Relaxed structures: P63mc AlN(10-10) on I-42d SiO2(110)

5 cells of AlN(10-10) on 3 of SiO2(110), with [0001] along [1-11]; the film is strained by +2.4% and −4.2% in the plane and +0.7% along its normal. The learned potential PET-MAD placed the film on the substrate, for up to three pairs of terminations. DFT then relaxed up to 6 Å on each side of the interface, with the rest of the substrate held and the rest of the film rigid, and the same atoms of each slab alone.

The interface (70 Al, 70 N, 66 O and 33 Si atoms), relaxed in r2SCAN+rVV10:
239
Lattice="5.025 0 0 -0.8243 15.0523 0 0 0 50.4" pbc="T T F"
O 0.726 2.079 6.981
O 0.452 7.096 6.981
O 0.177 12.114 6.981
Si 1.906 2.477 7.836
Si 1.631 7.495 7.836
Si 1.356 12.512 7.836
O 2.495 3.944 8.115
O 2.22 8.961 8.115
O 1.946 13.979 8.115
O 2.734 1.488 8.803
O 2.459 6.505 8.803
O 2.184 11.522 8.803
Si 2.254 4.988 9.326
Si 1.98 10.005 9.326
Si 1.705 15.023 9.326
O 0.75 4.742 9.857
O 0.476 9.76 9.857
O 0.201 14.777 9.857
O 3.265 4.736 10.553
O 2.99 9.754 10.553
O 2.715 14.771 10.553
Si 0.012 0 11.079
Si -0.263 5.017 11.079
Si -0.538 10.035 11.079
O 0.188 1.528 11.567
O -0.087 6.546 11.567
O -0.362 11.563 11.567
O 0.05 4.034 12.318
O -0.225 9.051 12.318
O -0.499 14.069 12.318
Si -0.137 2.509 12.809
Si -0.412 7.526 12.809
Si -0.687 12.544 12.809
O 3.375 2.238 13.3
O 3.1 7.255 13.3
O 2.825 12.273 13.3
O 0.863 2.238 14.046
O 0.588 7.255 14.046
O 0.313 12.273 14.046
Si 2.375 2.509 14.536
Si 2.1 7.526 14.536
Si 1.826 12.544 14.536
O 2.563 4.034 15.027
O 2.288 9.051 15.027
O 2.013 14.069 15.027
O 2.7 1.525 15.773
O 2.425 6.543 15.773
O 2.151 11.56 15.773
Si 2.513 0 16.264
Si 2.238 5.017 16.264
Si 1.963 10.035 16.264
O 0.725 4.747 16.755
O 0.45 9.764 16.755
O 0.176 14.782 16.755
O 3.238 4.747 17.5
O 2.963 9.764 17.5
O 2.688 14.782 17.5
Si 0 0 17.991
Si -0.275 5.017 17.991
Si -0.549 10.035 17.991
O 0.188 1.525 18.482
O -0.087 6.543 18.482
O -0.362 11.56 18.482
O 0.05 4.034 19.228
O -0.225 9.051 19.228
O -0.499 14.069 19.228
Si -0.137 2.509 19.718
Si -0.412 7.526 19.718
Si -0.687 12.544 19.718
O 2.805 12.221 20.123
O 3.4 2.111 20.191
O 3.093 7.338 20.245
O 0.915 2.34 20.954
O 0.563 7.253 20.966
O 0.282 12.284 20.965
Si 1.834 12.402 21.401
Si 2.437 2.196 21.493
Si 2.078 7.271 21.495
O 2.168 13.765 22.11
O 3.016 3.486 22.292
O 2.321 5.922 22.308
O 2.035 11.1 22.348
O 2.558 1.012 22.533
O 2.261 8.538 22.488
Si 3.014 4.787 23.184
Si 1.682 9.831 23.208
Si 2.22 14.792 23.442
O 4.505 5.245 23.614
O 0.131 9.727 23.684
O 3.874 14.638 23.701
O 4.045 12.098 24.085
O 1.281 13.368 24.346
O 2.047 4.486 24.525
Si -0.366 13.539 24.542
Si 0.602 5.508 24.736
O 1.472 6.863 24.709
O 2.561 10.087 24.657
Si 4.194 10.611 24.652
O 2.676 0.453 24.936
Al 1.583 13.857 26.2
Al 2.21 1.496 26.308
N 0.204 4.791 26.271
N -0.246 10.657 26.257
N -0.377 13.719 26.265
N 0.414 1.674 26.39
Al 2.108 4.554 26.447
Al 1.669 7.546 26.363
Al 1.659 10.589 26.371
N -0.136 7.692 26.511
Al 4.707 3.114 27.135
N 2.204 12.197 27.091
Al 4.809 0.217 27.224
N 2.825 3.085 27.188
N 2.322 9.13 27.241
Al 4.096 12.218 27.208
N 2.543 6.112 27.294
Al 4.408 6.195 27.319
Al 4.207 9.098 27.298
N 2.944 0.098 27.389
N 0.391 0.13 29.039
Al 2.135 3.1 29.004
N 0.234 3.182 28.982
Al 1.729 9.14 29.044
N -0.304 12.19 28.963
Al 1.603 12.185 28.977
Al 2.277 0.113 29.081
Al 1.919 6.117 29.067
N 0.032 6.154 29.078
N -0.162 9.21 29.055
Al 4.723 1.64 29.922
N 2.285 10.693 29.924
Al 4.037 13.681 29.945
N 2.821 1.651 29.973
N 2.64 4.632 29.958
Al 4.537 4.618 29.955
N 2.455 7.668 29.959
Al 4.355 7.651 29.96
Al 4.185 10.682 29.953
N 2.141 13.655 29.968
N 0.285 1.647 31.728
Al 2.183 1.627 31.739
Al 2.018 4.638 31.739
N 0.12 4.658 31.728
Al 1.854 7.648 31.739
N -0.045 7.668 31.728
N -0.21 10.679 31.728
Al 1.689 10.659 31.739
N -0.374 13.689 31.728
Al 1.524 13.669 31.739
N 2.879 0.142 32.665
Al 4.778 0.122 32.654
Al 4.613 3.133 32.654
N 2.715 3.153 32.665
Al 4.448 6.143 32.654
N 2.55 6.163 32.665
N 2.385 9.173 32.665
Al 4.283 9.154 32.654
N 2.22 12.184 32.665
Al 4.118 12.164 32.654
N 0.367 0.142 34.433
Al 2.266 0.122 34.444
Al 2.101 3.132 34.444
N 0.203 3.153 34.433
Al 1.936 6.143 34.444
N 0.038 6.163 34.433
N -0.127 9.174 34.433
Al 1.771 9.153 34.444
N -0.292 12.184 34.433
Al 1.606 12.164 34.444
N 2.797 1.647 35.37
Al 4.695 1.628 35.358
Al 4.531 4.638 35.358
N 2.632 4.658 35.37
Al 4.366 7.649 35.358
N 2.467 7.668 35.37
N 2.302 10.679 35.37
Al 4.201 10.659 35.358
N 2.138 13.689 35.37
Al 4.036 13.669 35.358
N 0.285 1.647 37.137
Al 2.183 1.627 37.149
Al 2.018 4.638 37.149
N 0.12 4.658 37.137
Al 1.854 7.648 37.149
N -0.045 7.668 37.137
N -0.21 10.679 37.137
Al 1.689 10.659 37.149
N -0.374 13.689 37.137
Al 1.524 13.669 37.149
N 2.879 0.142 38.074
Al 4.778 0.122 38.063
Al 4.613 3.133 38.063
N 2.715 3.153 38.074
Al 4.448 6.143 38.063
N 2.55 6.163 38.074
N 2.385 9.173 38.074
Al 4.283 9.154 38.063
N 2.22 12.184 38.074
Al 4.118 12.164 38.063
N 0.374 0.143 39.844
N 0.209 3.153 39.844
N 0.045 6.163 39.844
N -0.12 9.174 39.844
N -0.285 12.184 39.844
Al 2.277 0.121 39.86
Al 2.112 3.131 39.86
Al 1.947 6.142 39.86
Al 1.782 9.152 39.86
Al 1.617 12.163 39.86
Al 4.68 1.626 40.726
Al 4.515 4.636 40.726
Al 4.35 7.647 40.726
Al 4.186 10.657 40.726
Al 4.021 13.668 40.726
N 2.797 1.647 40.773
N 2.632 4.657 40.773
N 2.467 7.668 40.773
N 2.302 10.678 40.773
N 2.138 13.689 40.773
Al 2.212 1.624 42.634
N 0.315 1.658 42.558
Al 2.048 4.635 42.634
N 0.15 4.668 42.558
Al 1.883 7.645 42.634
N -0.015 7.679 42.558
N -0.179 10.689 42.558
Al 1.718 10.656 42.634
N -0.344 13.7 42.558
Al 1.553 13.666 42.634
Al 4.649 0.12 43.225
Al 4.484 3.131 43.225
Al 4.319 6.141 43.225
Al 4.154 9.152 43.225
Al 3.989 12.162 43.225
N 2.906 0.145 43.435
N 2.741 3.155 43.435
N 2.577 6.165 43.435
N 2.412 9.176 43.435
N 2.247 12.186 43.435

The strained slab of P63mc AlN(10-10) alone (70 Al and 70 N atoms), relaxed in r2SCAN+rVV10:
140
Lattice="5.025 0 0 -0.8243 15.0523 0 0 0 30.24" pbc="T T F"
N 0.31 1.652 6.57
N 0.145 4.662 6.57
N -0.02 7.672 6.57
N -0.185 10.683 6.57
N -0.35 13.693 6.57
Al 2.05 1.628 6.789
Al 1.886 4.638 6.789
Al 1.721 7.649 6.789
Al 1.556 10.659 6.789
Al 1.391 13.67 6.789
Al 4.808 0.12 7.373
Al 4.643 3.13 7.373
Al 4.478 6.141 7.373
Al 4.314 9.151 7.373
Al 4.149 12.162 7.373
N 2.909 0.155 7.462
N 2.744 3.166 7.462
N 2.579 6.176 7.462
N 2.414 9.187 7.462
N 2.25 12.197 7.462
N 0.368 0.144 9.238
N 0.203 3.155 9.238
N 0.038 6.165 9.238
N -0.127 9.176 9.238
N -0.291 12.186 9.238
Al 2.254 0.125 9.286
Al 2.089 3.135 9.286
Al 1.924 6.146 9.286
Al 1.759 9.156 9.286
Al 1.594 12.166 9.286
Al 4.708 1.628 10.153
N 2.803 1.652 10.177
Al 4.543 4.639 10.153
N 2.638 4.663 10.177
Al 4.378 7.649 10.153
N 2.473 7.673 10.177
N 2.308 10.684 10.177
Al 4.213 10.66 10.153
N 2.143 13.694 10.177
Al 4.048 13.67 10.153
N 0.285 1.65 11.947
N 0.12 4.661 11.947
N -0.045 7.671 11.947
N -0.21 10.682 11.947
N -0.375 13.692 11.947
Al 2.183 1.63 11.958
Al 2.018 4.641 11.958
Al 1.853 7.651 11.958
Al 1.688 10.662 11.958
Al 1.524 13.672 11.958
N 2.879 0.145 12.884
Al 4.778 0.125 12.873
Al 4.613 3.136 12.873
N 2.714 3.156 12.884
Al 4.448 6.146 12.873
N 2.549 6.166 12.884
N 2.385 9.177 12.884
Al 4.283 9.157 12.873
N 2.22 12.187 12.884
Al 4.118 12.167 12.873
N 0.367 0.145 14.652
Al 2.265 0.125 14.663
Al 2.1 3.136 14.663
N 0.202 3.156 14.652
Al 1.936 6.146 14.663
N 0.037 6.166 14.652
N -0.128 9.177 14.652
Al 1.771 9.156 14.663
N -0.292 12.187 14.652
Al 1.606 12.167 14.663
Al 4.695 1.631 15.577
N 2.797 1.65 15.589
Al 4.53 4.641 15.577
N 2.632 4.661 15.589
N 2.467 7.671 15.589
Al 4.365 7.652 15.577
N 2.302 10.682 15.589
Al 4.2 10.662 15.577
N 2.137 13.692 15.589
Al 4.036 13.673 15.577
Al 2.183 1.63 17.368
N 0.285 1.65 17.356
Al 2.018 4.641 17.368
N 0.12 4.661 17.356
N -0.045 7.671 17.356
Al 1.853 7.651 17.368
N -0.21 10.682 17.356
Al 1.688 10.662 17.368
N -0.375 13.692 17.356
Al 1.524 13.672 17.368
N 2.879 0.145 18.293
Al 4.778 0.125 18.282
Al 4.613 3.136 18.282
N 2.714 3.156 18.293
Al 4.448 6.146 18.282
N 2.549 6.166 18.293
N 2.385 9.177 18.293
Al 4.283 9.157 18.282
N 2.22 12.187 18.293
Al 4.118 12.167 18.282
N 0.374 0.146 20.063
Al 2.277 0.124 20.079
Al 2.112 3.135 20.079
N 0.209 3.156 20.063
Al 1.947 6.145 20.079
N 0.044 6.167 20.063
N -0.121 9.177 20.063
Al 1.782 9.155 20.079
N -0.286 12.188 20.063
Al 1.617 12.166 20.079
Al 4.68 1.629 20.945
Al 4.515 4.639 20.945
Al 4.35 7.65 20.945
Al 4.185 10.66 20.945
Al 4.02 13.671 20.945
N 2.797 1.65 20.992
N 2.632 4.66 20.992
N 2.467 7.671 20.992
N 2.302 10.681 20.992
N 2.137 13.692 20.992
N 0.315 1.661 22.777
N 0.15 4.671 22.777
N -0.015 7.682 22.777
N -0.18 10.692 22.777
N -0.345 13.703 22.777
Al 2.212 1.627 22.854
Al 2.047 4.638 22.854
Al 1.883 7.648 22.854
Al 1.718 10.659 22.854
Al 1.553 13.669 22.854
Al 4.648 0.123 23.444
Al 4.483 3.134 23.444
Al 4.319 6.144 23.444
Al 4.154 9.155 23.444
Al 3.989 12.165 23.444
N 2.906 0.148 23.654
N 2.741 3.158 23.654
N 2.576 6.168 23.654
N 2.412 9.179 23.654
N 2.247 12.19 23.654
